Relaxed point defects in Ca2SbBiCs2 (Pmma)

Each is one defect in a periodic cell, named by the atoms that it adds and removes. Nearby atoms may have rearranged, and its site needn't be the most stable one. Unless it was free, the lattice is the bulk crystal's, which may come from another functional.

One Bi vacancy (Bi7Ca16Cs16Sb8, charge +3), relaxed in r2SCAN+rVV10:
47
Lattice="7.6982 -7.6972 -8.8109 7.6982 7.6972 -8.8109 7.6982 -7.6972 8.8109" pbc="T T T"
Cs 13.547 0.074 -14.33
Cs 13.436 -3.846 -12.036
Bi 17.322 -3.845 -10.561
Bi 9.623 3.851 -10.55
Bi 9.623 -3.845 -10.474
Sb 13.506 0.03 -10.478
Ca 11.56 -5.8 -8.832
Ca 15.39 -5.743 -8.845
Ca 19.252 -5.745 -8.845
Ca 11.56 -1.892 -8.831
Ca 15.391 -1.949 -8.843
Ca 7.737 1.9 -8.844
Ca 11.511 1.901 -8.845
Ca 7.735 5.804 -8.846
Sb 9.624 -7.694 -7.185
Sb 17.321 -7.711 -7.199
Sb 9.625 0.004 -7.184
Bi 13.469 -3.846 -7.112
Cs 9.624 -3.847 -5.729
Cs 17.321 -3.844 -5.662
Cs 9.625 3.852 -5.664
Cs 13.396 -7.625 -5.518
Cs 5.852 -0.068 -5.517
Cs 13.396 -0.069 -5.515
Cs 9.622 -7.936 -3.315
Cs 17.32 -7.723 -3.285
Cs 9.624 0.245 -3.315
Cs 13.51 -11.543 -3.226
Cs 5.539 -3.848 -3.249
Cs 13.707 -3.849 -3.249
Sb 13.441 -7.667 -1.668
Sb 5.807 -0.024 -1.668
Sb 13.439 -0.024 -1.669
Ca 15.385 -13.498 -0.021
Ca 11.556 -9.644 -0.033
Ca 15.385 -9.588 -0.018
Ca 3.812 -1.895 -0.036
Ca 7.525 -5.965 0.206
Ca 11.722 -5.968 0.206
Ca 7.523 -1.727 0.201
Ca 11.725 -1.726 0.203
Sb 9.623 -7.682 1.615
Bi 13.475 -11.545 1.697
Bi 5.8 -3.845 1.68
Bi 13.448 -3.846 1.68
Cs 9.624 -3.84 3.325
Cs 9.623 -7.664 5.526

One interstitial Sb atom (Bi8Ca16Cs16Sb9, charge +1), relaxed in r2SCAN+rVV10:
49
Lattice="7.6982 -7.6972 -8.8109 7.6982 7.6972 -8.8109 7.6982 -7.6972 8.8109" pbc="T T T"
Cs 12.387 -1.013 -13.638
Cs 13.743 -4.063 -11.945
Bi 9.79 -3.672 -10.691
Bi 17.451 -3.924 -10.447
Bi 9.543 3.973 -10.445
Sb 13.553 0.065 -10.27
Ca 11.652 -5.6 -8.935
Ca 7.879 -1.817 -8.911
Ca 15.473 -5.794 -8.759
Ca 15.481 -1.919 -8.797
Ca 11.634 -1.824 -8.772
Ca 11.539 1.983 -8.814
Ca 19.434 -5.918 -8.685
Ca 7.699 1.98 -8.747
Sb 9.663 -7.393 -7.277
Sb 9.654 0.059 -7.16
Sb 17.32 -7.711 -7.142
Bi 13.541 -3.825 -7.09
Sb 7.064 -6.553 -6.333
Cs 13.499 0.034 -5.663
Cs 13.451 -7.623 -5.557
Cs 17.364 -3.834 -5.588
Cs 9.779 -3.725 -5.56
Cs 9.648 3.853 -5.588
Cs 5.862 -0.004 -5.521
Cs 13.412 -11.473 -3.28
Cs 9.442 -7.594 -3.292
Cs 17.017 -7.431 -3.201
Cs 5.91 -4.067 -3.24
Cs 13.485 -3.784 -3.184
Cs 9.694 -0.004 -3.242
Sb 13.45 -0.019 -1.838
Bi 9.636 -3.852 -1.666
Sb 13.506 -7.697 -1.606
Sb 5.785 0.032 -1.608
Ca 15.462 -13.417 -0.527
Ca 11.594 -9.619 -0.063
Ca 3.834 -1.862 -0.065
Ca 11.574 -5.793 0.004
Ca 7.701 -1.895 -0.007
Ca 11.558 -1.905 -0.015
Ca 7.748 -5.756 0.118
Ca 15.262 -1.702 0.152
Bi 13.771 -11.536 1.634
Sb 9.73 -7.748 1.643
Bi 5.729 -3.754 1.699
Bi 13.463 -3.854 1.751
Cs 9.554 -3.923 3.139
Cs 9.69 -7.77 5.481

One interstitial Sb atom (Bi8Ca16Cs16Sb9, charge +3), loosely relaxed in r2SCAN+rVV10:
49
Lattice="7.6982 -7.6972 -8.8109 7.6982 7.6972 -8.8109 7.6982 -7.6972 8.8109" pbc="T T T"
Cs 13.392 -0.019 -14.341
Cs 13.672 -3.709 -12.099
Sb 13.449 -0.013 -10.45
Bi 9.612 3.871 -10.503
Bi 17.279 -3.869 -10.438
Bi 9.673 -3.939 -10.341
Ca 11.851 -6.101 -9.536
Ca 15.464 -6.009 -8.934
Ca 15.369 -1.897 -8.878
Ca 11.552 -1.797 -8.814
Ca 7.699 1.91 -8.804
Ca 11.545 1.92 -8.772
Ca 19.222 -5.829 -8.75
Ca 7.665 -1.891 -8.7
Sb 9.882 -7.499 -7.412
Sb 10.228 -4.564 -7.337
Bi 13.243 -4.133 -7.288
Sb 9.641 0.023 -7.159
Sb 17.314 -7.734 -7.116
Cs 17.293 -3.911 -5.665
Cs 5.632 0.099 -5.638
Cs 9.663 3.801 -5.577
Cs 13.502 -7.781 -5.524
Cs 13.448 0.004 -5.547
Cs 8.511 -2.694 -4.796
Cs 9.677 -7.545 -3.325
Cs 13.4 -11.517 -3.151
Cs 17.25 -7.631 -3.218
Cs 5.521 -4.142 -3.172
Cs 13.334 -3.932 -3.242
Cs 9.917 0.279 -3.201
Sb 6.082 -0.331 -1.919
Sb 13.495 -7.742 -1.601
Bi 9.713 -3.967 -1.555
Sb 13.455 -0.026 -1.645
Ca 4.033 -2.006 -0.137
Ca 15.378 -1.908 -0.053
Ca 15.246 -13.536 -0.017
Ca 11.53 -9.625 0.008
Ca 7.691 -5.83 0.039
Ca 11.565 -1.937 0.042
Ca 11.586 -5.862 0.098
Ca 7.807 -2.054 0.057
Bi 13.446 -11.594 1.729
Sb 9.558 -7.789 1.651
Bi 13.534 -3.818 1.724
Bi 5.774 -3.876 1.771
Cs 9.652 -3.911 3.256
Cs 9.447 -7.914 5.461

One interstitial Sb atom (Bi8Ca16Cs16Sb9, charge -1), relaxed in r2SCAN+rVV10:
49
Lattice="7.6982 -7.6972 -8.8109 7.6982 7.6972 -8.8109 7.6982 -7.6972 8.8109" pbc="T T T"
Cs 12.452 -0.669 -13.788
Cs 13.748 -3.85 -12.047
Bi 17.376 -3.844 -10.484
Bi 9.618 -3.727 -10.549
Bi 9.552 3.872 -10.488
Sb 13.471 0.032 -10.243
Ca 11.723 -5.582 -9.068
Ca 15.457 -5.751 -8.792
Ca 15.419 -1.893 -8.754
Ca 7.692 -1.835 -8.789
Ca 19.326 -5.789 -8.722
Ca 11.525 -1.85 -8.741
Ca 7.663 1.975 -8.719
Ca 11.509 1.96 -8.748
Ca 7.69 -5.78 -8.636
Ca 7.662 5.948 -8.567
Sb 10.166 -7.633 -7.518
Sb 17.28 -7.685 -7.175
Bi 13.512 -3.818 -7.074
Sb 9.598 0.056 -7.128
Sb 7.807 -7.533 -6.037
Cs 13.513 -7.665 -5.592
Cs 9.671 -4.029 -5.644
Cs 17.392 -3.755 -5.586
Cs 13.46 0.045 -5.589
Cs 9.651 4.235 -5.628
Cs 5.735 -0.016 -5.549
Cs 6.031 -4.302 -3.435
Cs 9.688 0.065 -3.276
Cs 16.997 -7.548 -3.158
Cs 13.51 -3.758 -3.156
Cs 13.491 -11.551 -3.145
Cs 9.694 -7.669 -2.981
Bi 9.646 -3.807 -1.716
Sb 13.508 0.048 -1.682
Sb 5.894 0.07 -1.725
Sb 13.474 -7.619 -1.638
Ca 4.016 -1.998 -0.296
Ca 7.73 -1.877 -0.056
Ca 11.541 -9.526 -0.028
Ca 11.529 -5.761 0.002
Ca 11.58 -1.853 -0.022
Ca 7.705 -5.727 0.063
Bi 13.435 -11.381 1.646
Sb 9.621 -7.656 1.671
Bi 13.386 -3.874 1.725
Bi 5.788 -3.776 1.718
Cs 9.582 -3.87 3.197
Cs 9.543 -7.649 5.63

One interstitial Sb atom (Bi8Ca16Cs16Sb9, charge -3), relaxed in r2SCAN+rVV10:
49
Lattice="7.6982 -7.6972 -8.8109 7.6982 7.6972 -8.8109 7.6982 -7.6972 8.8109" pbc="T T T"
Cs 13.488 0.029 -14.446
Cs 13.441 -3.9 -11.879
Bi 9.531 -3.739 -10.551
Sb 13.433 0.222 -10.599
Bi 9.666 3.991 -10.463
Bi 17.169 -3.893 -10.437
Ca 11.461 -1.672 -8.966
Ca 15.362 -1.708 -9.02
Ca 19.103 -5.778 -8.754
Ca 11.549 2.058 -8.771
Ca 7.667 -1.862 -8.725
Ca 11.491 -5.702 -8.561
Ca 15.01 -5.913 -8.244
Sb 9.132 -7.613 -7.378
Bi 13.393 -3.293 -7.271
Sb 9.584 0.13 -7.153
Sb 17.45 -7.756 -7.113
Sb 12.959 -7.115 -6.219
Cs 5.729 0.067 -5.668
Cs 9.695 -3.932 -5.649
Cs 17.109 -3.665 -5.65
Cs 9.473 4.005 -5.646
Cs 13.476 0.046 -5.546
Cs 15.007 -9.176 -4.546
Cs 10.169 -7.641 -3.661
Cs 13.407 -4.357 -3.56
Cs 17.688 -7.208 -3.295
Cs 13.022 -11.816 -3.161
Cs 9.413 0.062 -3.191
Cs 5.703 -3.608 -3.138
Bi 9.543 -3.756 -1.731
Sb 5.712 0.088 -1.735
Sb 13.274 0.068 -1.733
Sb 13.442 -7.691 -1.43
Ca 15.194 -13.378 -0.151
Ca 15.233 -1.881 -0.209
Ca 7.691 -5.731 -0.083
Ca 11.507 -1.901 -0.074
Ca 11.453 -9.597 0.006
Ca 11.488 -5.729 -0.039
Ca 15.389 -5.704 -0.033
Ca 7.551 -1.742 0.17
Ca 4.025 -1.474 0.611
Sb 9.592 -7.63 1.636
Bi 13.365 -11.501 1.745
Bi 13.43 -3.818 1.698
Bi 5.825 -3.967 1.78
Cs 9.777 -4.012 3.177
Cs 9.72 -7.675 5.726

One interstitial Sb atom (Bi8Ca16Cs16Sb9, charge +2, atomic moments summing to 0.4 μB), relaxed in r2SCAN+rVV10:
49
Lattice="7.6982 -7.6972 -8.8109 7.6982 7.6972 -8.8109 7.6982 -7.6972 8.8109" pbc="T T T"
Cs 12.332 -1.078 -13.6
Cs 13.771 -4.081 -11.952
Bi 9.811 -3.648 -10.717
Bi 17.449 -3.905 -10.44
Bi 9.564 3.964 -10.445
Sb 13.564 0.074 -10.298
Ca 11.658 -5.584 -8.949
Ca 7.892 -1.81 -8.924
Ca 15.475 -1.912 -8.788
Ca 11.645 -1.813 -8.784
Ca 11.549 1.972 -8.802
Ca 19.357 -5.891 -8.71
Ca 15.459 -5.792 -8.749
Ca 7.7 1.964 -8.738
Sb 9.617 -7.38 -7.284
Sb 9.659 0.051 -7.151
Sb 17.318 -7.707 -7.14
Bi 13.528 -3.82 -7.082
Sb 7.013 -6.602 -6.414
Cs 13.469 -7.627 -5.558
Cs 17.347 -3.838 -5.585
Cs 9.79 -3.7 -5.561
Cs 13.506 0.04 -5.616
Cs 9.65 3.843 -5.58
Cs 5.862 0.008 -5.521
Cs 13.406 -11.425 -3.293
Cs 9.474 -7.606 -3.272
Cs 17.007 -7.405 -3.199
Cs 5.879 -4.019 -3.205
Cs 13.478 -3.811 -3.18
Cs 9.675 -0.001 -3.233
Bi 9.64 -3.846 -1.675
Sb 13.462 -0.012 -1.743
Sb 13.507 -7.701 -1.602
Sb 5.778 0.032 -1.601
Ca 15.506 -13.367 -0.587
Ca 11.583 -9.593 -0.056
Ca 3.862 -1.876 -0.059
Ca 11.577 -5.787 0.006
Ca 7.704 -1.895 -0.003
Ca 11.544 -1.921 0.012
Ca 7.753 -5.749 0.107
Ca 15.298 -1.793 0.102
Bi 13.782 -11.583 1.633
Sb 9.724 -7.74 1.644
Bi 5.733 -3.762 1.704
Bi 13.474 -3.851 1.752
Cs 9.544 -3.933 3.128
Cs 9.737 -7.774 5.463

One interstitial Sb atom (Bi8Ca16Cs16Sb9, charge -2, atomic moments summing to 0.4 μB), relaxed in r2SCAN+rVV10:
49
Lattice="7.6982 -7.6972 -8.8109 7.6982 7.6972 -8.8109 7.6982 -7.6972 8.8109" pbc="T T T"
Cs 13.505 0.025 -14.415
Cs 13.446 -3.882 -11.944
Bi 9.501 -3.727 -10.591
Bi 17.179 -3.919 -10.452
Sb 13.429 0.16 -10.531
Bi 9.682 3.967 -10.446
Ca 15.369 -1.778 -8.977
Ca 11.441 -1.721 -8.938
Ca 19.116 -5.811 -8.769
Ca 11.425 -5.693 -8.726
Ca 7.651 -1.873 -8.722
Ca 11.545 2.05 -8.748
Ca 15.097 -5.906 -8.414
Sb 9.2 -7.622 -7.351
Sb 17.405 -7.786 -7.15
Bi 13.364 -3.424 -7.202
Sb 9.592 0.101 -7.149
Sb 12.939 -6.518 -6.178
Cs 9.696 -3.935 -5.652
Cs 17.068 -3.809 -5.623
Cs 5.728 0.03 -5.647
Cs 13.457 0.044 -5.569
Cs 9.48 3.996 -5.641
Cs 14.818 -8.966 -4.665
Cs 10.149 -7.55 -3.612
Cs 17.682 -7.295 -3.256
Cs 13.407 -4.102 -3.311
Cs 5.685 -3.674 -3.155
Cs 9.462 0.042 -3.234
Cs 13.121 -11.801 -3.137
Bi 9.57 -3.823 -1.736
Sb 13.306 0.031 -1.736
Sb 5.725 0.064 -1.741
Sb 13.424 -7.689 -1.413
Ca 15.271 -1.895 -0.174
Ca 15.213 -13.409 -0.138
Ca 11.524 -1.924 -0.066
Ca 11.443 -9.619 0.025
Ca 7.687 -5.764 -0.049
Ca 11.479 -5.766 0.03
Ca 15.397 -5.726 -0.012
Ca 7.653 -1.841 0.005
Ca 4.058 -1.427 0.566
Bi 13.364 -11.541 1.733
Sb 9.561 -7.673 1.669
Bi 13.436 -3.826 1.702
Bi 5.827 -3.876 1.767
Cs 9.721 -3.957 3.175
Cs 9.691 -7.726 5.668

One interstitial Bi atom (Bi9Ca16Cs16Sb8, charge +1), relaxed in r2SCAN+rVV10:
49
Lattice="7.6982 -7.6972 -8.8109 7.6982 7.6972 -8.8109 7.6982 -7.6972 8.8109" pbc="T T T"
Cs 12.304 -1.104 -13.598
Cs 13.772 -4.099 -11.942
Bi 9.788 -3.677 -10.696
Bi 9.551 3.968 -10.451
Bi 17.451 -3.92 -10.45
Sb 13.559 0.068 -10.298
Ca 11.652 -5.607 -8.931
Ca 7.877 -1.811 -8.917
Ca 15.476 -5.794 -8.757
Ca 15.481 -1.914 -8.807
Ca 11.636 -1.821 -8.789
Ca 11.546 1.978 -8.824
Ca 19.434 -5.906 -8.688
Ca 7.701 1.977 -8.748
Sb 9.67 -7.416 -7.278
Sb 9.66 0.061 -7.166
Sb 17.325 -7.706 -7.138
Bi 13.543 -3.819 -7.098
Bi 7 -6.584 -6.245
Cs 13.502 0.034 -5.663
Cs 13.449 -7.627 -5.565
Cs 17.372 -3.824 -5.596
Cs 9.775 -3.719 -5.568
Cs 9.655 3.863 -5.593
Cs 5.861 -0.006 -5.524
Cs 13.414 -11.476 -3.28
Cs 9.496 -7.597 -3.268
Cs 16.99 -7.397 -3.205
Cs 5.902 -4.015 -3.22
Cs 13.486 -3.78 -3.191
Cs 9.702 0.001 -3.245
Sb 13.458 -0.012 -1.837
Bi 9.647 -3.841 -1.666
Sb 13.501 -7.69 -1.611
Sb 5.789 0.028 -1.608
Ca 15.464 -13.415 -0.502
Ca 11.594 -9.614 -0.059
Ca 3.838 -1.862 -0.059
Ca 11.576 -5.787 0.007
Ca 7.709 -1.891 -0.003
Ca 11.569 -1.893 -0.01
Ca 7.751 -5.754 0.098
Ca 15.279 -1.713 0.131
Bi 13.748 -11.506 1.629
Sb 9.723 -7.741 1.639
Bi 13.472 -3.852 1.748
Bi 5.735 -3.762 1.694
Cs 9.535 -3.946 3.132
Cs 9.69 -7.767 5.481

One interstitial Bi atom (Bi9Ca16Cs16Sb8, charge +3), loosely relaxed in r2SCAN+rVV10:
49
Lattice="7.6982 -7.6972 -8.8109 7.6982 7.6972 -8.8109 7.6982 -7.6972 8.8109" pbc="T T T"
Cs 13.457 -0.045 -14.357
Cs 13.668 -3.738 -12.086
Sb 13.468 -0.024 -10.454
Bi 9.612 3.841 -10.514
Bi 17.306 -3.865 -10.426
Bi 9.671 -3.934 -10.337
Ca 11.83 -6.082 -9.438
Ca 15.471 -5.991 -8.919
Ca 15.386 -1.905 -8.864
Ca 11.578 -1.813 -8.835
Ca 7.699 1.896 -8.806
Ca 11.553 1.904 -8.767
Ca 19.241 -5.846 -8.749
Ca 7.669 -1.888 -8.741
Sb 9.83 -7.55 -7.399
Bi 13.273 -4.103 -7.26
Bi 10.131 -4.503 -7.2
Sb 9.649 -0.012 -7.167
Sb 17.325 -7.745 -7.129
Cs 17.284 -3.917 -5.686
Cs 13.473 -0.021 -5.563
Cs 5.601 0.142 -5.644
Cs 9.661 3.852 -5.582
Cs 13.492 -7.776 -5.532
Cs 8.357 -2.52 -4.69
Cs 9.675 -7.552 -3.322
Cs 13.329 -3.937 -3.256
Cs 13.408 -11.516 -3.17
Cs 17.267 -7.646 -3.237
Cs 5.48 -4.2 -3.179
Cs 9.964 0.343 -3.222
Sb 6.051 -0.294 -1.906
Sb 13.451 -0.055 -1.67
Sb 13.492 -7.743 -1.614
Bi 9.703 -3.969 -1.593
Ca 15.261 -13.577 -0.089
Ca 4.015 -2.014 -0.138
Ca 15.375 -1.937 -0.069
Ca 11.551 -9.626 0.015
Ca 7.7 -5.832 0.034
Ca 7.8 -2.046 0.035
Ca 11.56 -1.952 0.025
Ca 11.583 -5.857 0.073
Bi 13.512 -11.623 1.714
Sb 9.579 -7.785 1.651
Bi 13.527 -3.83 1.72
Bi 5.779 -3.878 1.758
Cs 9.648 -3.903 3.255
Cs 9.494 -7.921 5.459

One interstitial Bi atom (Bi9Ca16Cs16Sb8, charge -1), relaxed in r2SCAN+rVV10:
49
Lattice="7.6982 -7.6972 -8.8109 7.6982 7.6972 -8.8109 7.6982 -7.6972 8.8109" pbc="T T T"
Cs 12.352 -0.822 -13.727
Cs 13.791 -3.897 -12.051
Bi 9.628 -3.71 -10.587
Bi 17.388 -3.85 -10.486
Bi 9.544 3.893 -10.507
Sb 13.481 0.046 -10.257
Ca 11.71 -5.584 -9.076
Ca 15.46 -5.75 -8.798
Ca 15.421 -1.89 -8.774
Ca 11.529 -1.836 -8.772
Ca 11.506 1.969 -8.776
Ca 7.693 -5.759 -8.693
Ca 19.348 -5.792 -8.708
Ca 7.657 1.982 -8.746
Ca 7.649 5.957 -8.601
Sb 10.121 -7.618 -7.515
Sb 17.285 -7.679 -7.178
Sb 9.595 0.067 -7.151
Bi 13.506 -3.809 -7.099
Bi 7.676 -7.494 -5.999
Cs 9.659 -3.981 -5.662
Cs 13.485 -7.653 -5.619
Cs 17.401 -3.734 -5.61
Cs 5.746 -0.012 -5.566
Cs 13.457 0.054 -5.621
Cs 9.64 4.219 -5.647
Cs 6.022 -4.291 -3.458
Cs 9.696 0.068 -3.287
Cs 13.474 -11.541 -3.169
Cs 16.957 -7.497 -3.189
Cs 13.493 -3.747 -3.184
Cs 9.695 -7.661 -3.001
Sb 13.465 -7.606 -1.673
Bi 9.645 -3.795 -1.725
Sb 5.893 0.076 -1.738
Sb 13.5 0.058 -1.721
Ca 4.001 -1.973 -0.298
Ca 11.546 -9.517 -0.05
Ca 7.727 -1.868 -0.062
Ca 15.393 -9.513 -0.017
Ca 11.527 -5.755 -0.017
Ca 7.703 -5.715 0.048
Ca 11.587 -1.844 -0.029
Bi 13.456 -11.355 1.619
Sb 9.62 -7.651 1.65
Bi 13.389 -3.88 1.709
Bi 5.776 -3.767 1.699
Cs 9.567 -3.888 3.169
Cs 9.548 -7.643 5.602

One interstitial Bi atom (Bi9Ca16Cs16Sb8, charge -3), relaxed in r2SCAN+rVV10:
49
Lattice="7.6982 -7.6972 -8.8109 7.6982 7.6972 -8.8109 7.6982 -7.6972 8.8109" pbc="T T T"
Cs 13.483 0.039 -14.458
Cs 13.448 -3.895 -11.893
Bi 9.532 -3.732 -10.564
Sb 13.439 0.208 -10.609
Bi 9.678 3.998 -10.455
Bi 17.164 -3.898 -10.434
Ca 11.464 -1.674 -8.965
Ca 15.362 -1.718 -9.01
Ca 19.099 -5.781 -8.757
Ca 11.559 2.052 -8.776
Ca 7.675 -1.862 -8.716
Ca 11.477 -5.691 -8.591
Ca 15.01 -5.916 -8.251
Sb 9.135 -7.603 -7.386
Bi 13.388 -3.306 -7.262
Sb 9.597 0.132 -7.151
Sb 17.44 -7.758 -7.119
Bi 12.908 -7.089 -6.127
Cs 5.733 0.063 -5.668
Cs 9.5 4.047 -5.657
Cs 9.724 -3.964 -5.637
Cs 17.106 -3.686 -5.645
Cs 13.49 0.044 -5.556
Cs 15.021 -9.2 -4.541
Cs 10.081 -7.645 -3.594
Cs 13.418 -4.297 -3.509
Cs 17.687 -7.198 -3.284
Cs 12.995 -11.814 -3.189
Cs 9.413 0.063 -3.204
Cs 5.71 -3.614 -3.144
Bi 9.549 -3.758 -1.726
Sb 5.713 0.089 -1.734
Sb 13.269 0.067 -1.741
Sb 13.451 -7.687 -1.419
Ca 15.192 -13.374 -0.163
Ca 15.236 -1.872 -0.211
Ca 7.695 -5.743 -0.092
Ca 11.507 -1.899 -0.072
Ca 11.458 -9.597 0.005
Ca 11.495 -5.733 -0.032
Ca 15.401 -5.704 -0.021
Ca 7.562 -1.758 0.148
Ca 4.015 -1.486 0.584
Sb 9.594 -7.636 1.636
Bi 13.364 -11.505 1.741
Bi 13.436 -3.813 1.695
Bi 5.836 -3.967 1.764
Cs 9.777 -4.016 3.164
Cs 9.718 -7.67 5.712

One interstitial Bi atom (Bi9Ca16Cs16Sb8, charge +2, atomic moments summing to 0.5 μB), relaxed in r2SCAN+rVV10:
49
Lattice="7.6982 -7.6972 -8.8109 7.6982 7.6972 -8.8109 7.6982 -7.6972 8.8109" pbc="T T T"
Cs 12.212 -1.198 -13.537
Cs 13.81 -4.126 -11.949
Bi 9.817 -3.646 -10.727
Bi 17.444 -3.892 -10.45
Bi 9.579 3.956 -10.463
Sb 13.574 0.085 -10.332
Ca 11.652 -5.59 -8.937
Ca 7.893 -1.81 -8.922
Ca 15.473 -1.903 -8.799
Ca 11.65 -1.808 -8.799
Ca 11.555 1.97 -8.811
Ca 19.345 -5.867 -8.729
Ca 15.462 -5.783 -8.745
Ca 7.715 1.965 -8.738
Sb 9.617 -7.409 -7.281
Sb 9.67 0.05 -7.155
Sb 17.329 -7.691 -7.134
Bi 13.529 -3.808 -7.089
Bi 6.904 -6.686 -6.376
Cs 13.461 -7.628 -5.568
Cs 17.356 -3.824 -5.594
Cs 9.776 -3.711 -5.57
Cs 13.512 0.043 -5.609
Cs 9.659 3.855 -5.586
Cs 5.869 0.001 -5.522
Cs 13.408 -11.417 -3.287
Cs 9.52 -7.609 -3.256
Cs 16.97 -7.362 -3.209
Cs 5.871 -3.975 -3.196
Cs 13.475 -3.808 -3.187
Cs 9.682 0.001 -3.234
Bi 9.656 -3.827 -1.673
Sb 13.479 0.006 -1.731
Sb 13.503 -7.691 -1.595
Sb 5.783 0.03 -1.59
Ca 15.522 -13.354 -0.561
Ca 3.862 -1.878 -0.051
Ca 11.583 -9.592 -0.047
Ca 11.579 -5.774 0.015
Ca 7.718 -1.887 0.006
Ca 11.563 -1.899 0.026
Ca 7.761 -5.742 0.085
Ca 15.326 -1.813 0.065
Bi 13.757 -11.565 1.63
Sb 9.717 -7.732 1.639
Bi 5.742 -3.768 1.698
Bi 13.493 -3.841 1.751
Cs 9.519 -3.962 3.121
Cs 9.751 -7.771 5.466

One interstitial Bi atom (Bi9Ca16Cs16Sb8, charge -2, atomic moments summing to 0.5 μB), relaxed in r2SCAN+rVV10:
49
Lattice="7.6982 -7.6972 -8.8109 7.6982 7.6972 -8.8109 7.6982 -7.6972 8.8109" pbc="T T T"
Cs 13.505 0.027 -14.425
Cs 13.448 -3.879 -11.95
Bi 9.502 -3.732 -10.6
Sb 13.434 0.164 -10.546
Bi 17.181 -3.919 -10.45
Bi 9.696 3.982 -10.431
Ca 15.368 -1.774 -8.979
Ca 11.442 -1.722 -8.951
Ca 19.122 -5.809 -8.766
Ca 11.432 -5.701 -8.73
Ca 7.653 -1.874 -8.729
Ca 11.551 2.037 -8.749
Ca 15.111 -5.893 -8.431
Sb 9.215 -7.62 -7.344
Bi 13.366 -3.415 -7.214
Sb 9.594 0.098 -7.153
Sb 17.406 -7.779 -7.149
Bi 12.948 -6.534 -6.107
Cs 5.732 0.03 -5.651
Cs 9.692 -3.919 -5.649
Cs 17.052 -3.813 -5.62
Cs 13.455 0.042 -5.57
Cs 9.493 4.001 -5.637
Cs 14.855 -9.014 -4.641
Cs 10.089 -7.556 -3.568
Cs 17.675 -7.262 -3.266
Cs 13.405 -4.052 -3.279
Cs 5.7 -3.677 -3.164
Cs 9.461 0.037 -3.234
Cs 13.104 -11.814 -3.139
Bi 9.564 -3.811 -1.725
Sb 13.31 0.029 -1.732
Sb 5.721 0.066 -1.745
Sb 13.427 -7.687 -1.418
Ca 15.273 -1.889 -0.162
Ca 15.22 -13.41 -0.136
Ca 11.522 -1.921 -0.059
Ca 11.448 -9.618 0.026
Ca 7.686 -5.76 -0.049
Ca 11.483 -5.764 0.026
Ca 15.401 -5.726 -0.011
Ca 7.636 -1.828 0.026
Ca 4.013 -1.496 0.491
Bi 13.368 -11.54 1.73
Sb 9.564 -7.671 1.662
Bi 13.441 -3.826 1.701
Bi 5.82 -3.885 1.767
Cs 9.733 -3.966 3.165
Cs 9.683 -7.718 5.652

One interstitial Ca atom (Bi8Ca17Cs16Sb8, charge +2), loosely relaxed in r2SCAN+rVV10:
49
Lattice="7.6982 -7.6972 -8.8109 7.6982 7.6972 -8.8109 7.6982 -7.6972 8.8109" pbc="T T T"
Cs 13.42 0.12 -14.431
Cs 13.449 -3.888 -12.063
Bi 17.238 -3.865 -10.462
Bi 9.565 -3.812 -10.48
Sb 13.448 0.06 -10.513
Bi 9.618 3.918 -10.466
Ca 11.564 -1.829 -9.024
Ca 11.544 -5.796 -8.927
Ca 11.514 1.923 -8.853
Ca 15.318 -5.781 -8.784
Ca 19.215 -5.762 -8.828
Ca 15.311 -1.888 -8.751
Ca 7.672 5.866 -8.74
Sb 9.498 -0.165 -7.316
Sb 17.311 -7.656 -7.19
Sb 9.564 -7.488 -7.174
Bi 13.238 -3.785 -7.102
Ca 9.275 -3.445 -6.887
Cs 13.769 -7.979 -5.641
Cs 17.381 -3.795 -5.624
Cs 5.763 0.01 -5.589
Cs 13.347 0.037 -5.599
Cs 9.578 3.701 -5.64
Cs 11.263 -5.559 -4.498
Cs 13.299 -11.614 -3.268
Cs 9.132 -8.165 -3.277
Cs 17.383 -7.561 -3.33
Cs 5.836 -3.786 -3.258
Cs 9.564 -0.085 -3.306
Cs 13.827 -3.406 -3.168
Sb 13.294 -7.537 -1.832
Bi 9.556 -3.775 -1.743
Sb 5.755 0.003 -1.668
Sb 13.401 0.018 -1.674
Ca 15.216 -9.441 -0.418
Ca 15.307 -13.507 -0.176
Ca 11.476 -9.524 -0.073
Ca 15.306 -5.74 -0.084
Ca 7.671 -5.766 -0.04
Ca 11.462 -5.718 -0.017
Ca 7.663 -1.886 -0.021
Ca 11.514 -1.885 -0.006
Ca 3.83 -1.847 0.032
Bi 13.618 -11.419 1.581
Sb 9.575 -7.683 1.62
Bi 5.727 -3.867 1.68
Bi 13.45 -3.823 1.692
Cs 9.584 -3.851 3.229
Cs 9.627 -7.691 5.507

One interstitial Ca atom (Bi8Ca17Cs16Sb8, charge +1, atomic moments summing to 0.2 μB), relaxed in r2SCAN+rVV10:
49
Lattice="7.6982 -7.6972 -8.8109 7.6982 7.6972 -8.8109 7.6982 -7.6972 8.8109" pbc="T T T"
Cs 13.426 0.088 -14.436
Cs 13.416 -3.91 -12.044
Bi 9.583 -3.836 -10.57
Bi 17.257 -3.879 -10.522
Sb 13.42 0 -10.48
Bi 9.624 3.895 -10.545
Ca 11.528 -1.914 -8.918
Ca 11.5 1.911 -8.884
Ca 11.486 -5.759 -8.779
Ca 15.346 -5.782 -8.804
Ca 19.229 -5.749 -8.849
Ca 15.338 -1.906 -8.775
Ca 7.687 5.828 -8.782
Sb 9.464 -0.067 -7.349
Sb 9.587 -7.698 -7.153
Sb 17.334 -7.658 -7.208
Bi 13.402 -3.805 -7.084
Ca 8.98 -3.095 -6.463
Cs 13.76 -7.972 -5.662
Cs 17.378 -3.79 -5.664
Cs 9.582 3.75 -5.674
Cs 5.727 0.043 -5.584
Cs 13.367 0.021 -5.608
Cs 11.226 -5.556 -4.565
Cs 13.357 -11.662 -3.283
Cs 9.126 -8.133 -3.279
Cs 17.411 -7.589 -3.344
Cs 5.864 -3.794 -3.261
Cs 9.567 -0.079 -3.289
Cs 13.766 -3.411 -3.19
Sb 13.298 -7.542 -1.866
Bi 9.563 -3.778 -1.725
Sb 5.729 0.034 -1.626
Sb 13.466 0.056 -1.634
Ca 15.244 -9.472 -0.467
Ca 11.469 -9.516 -0.129
Ca 15.296 -5.734 -0.138
Ca 15.404 -13.474 -0.035
Ca 7.676 -5.785 -0.045
Ca 11.465 -5.725 -0.033
Ca 3.835 -1.885 -0.008
Ca 7.672 -1.89 -0.019
Ca 11.529 -1.884 -0.019
Bi 13.531 -11.38 1.564
Sb 9.589 -7.691 1.607
Bi 5.731 -3.892 1.657
Bi 13.455 -3.836 1.679
Cs 9.602 -3.851 3.161
Cs 9.64 -7.661 5.523
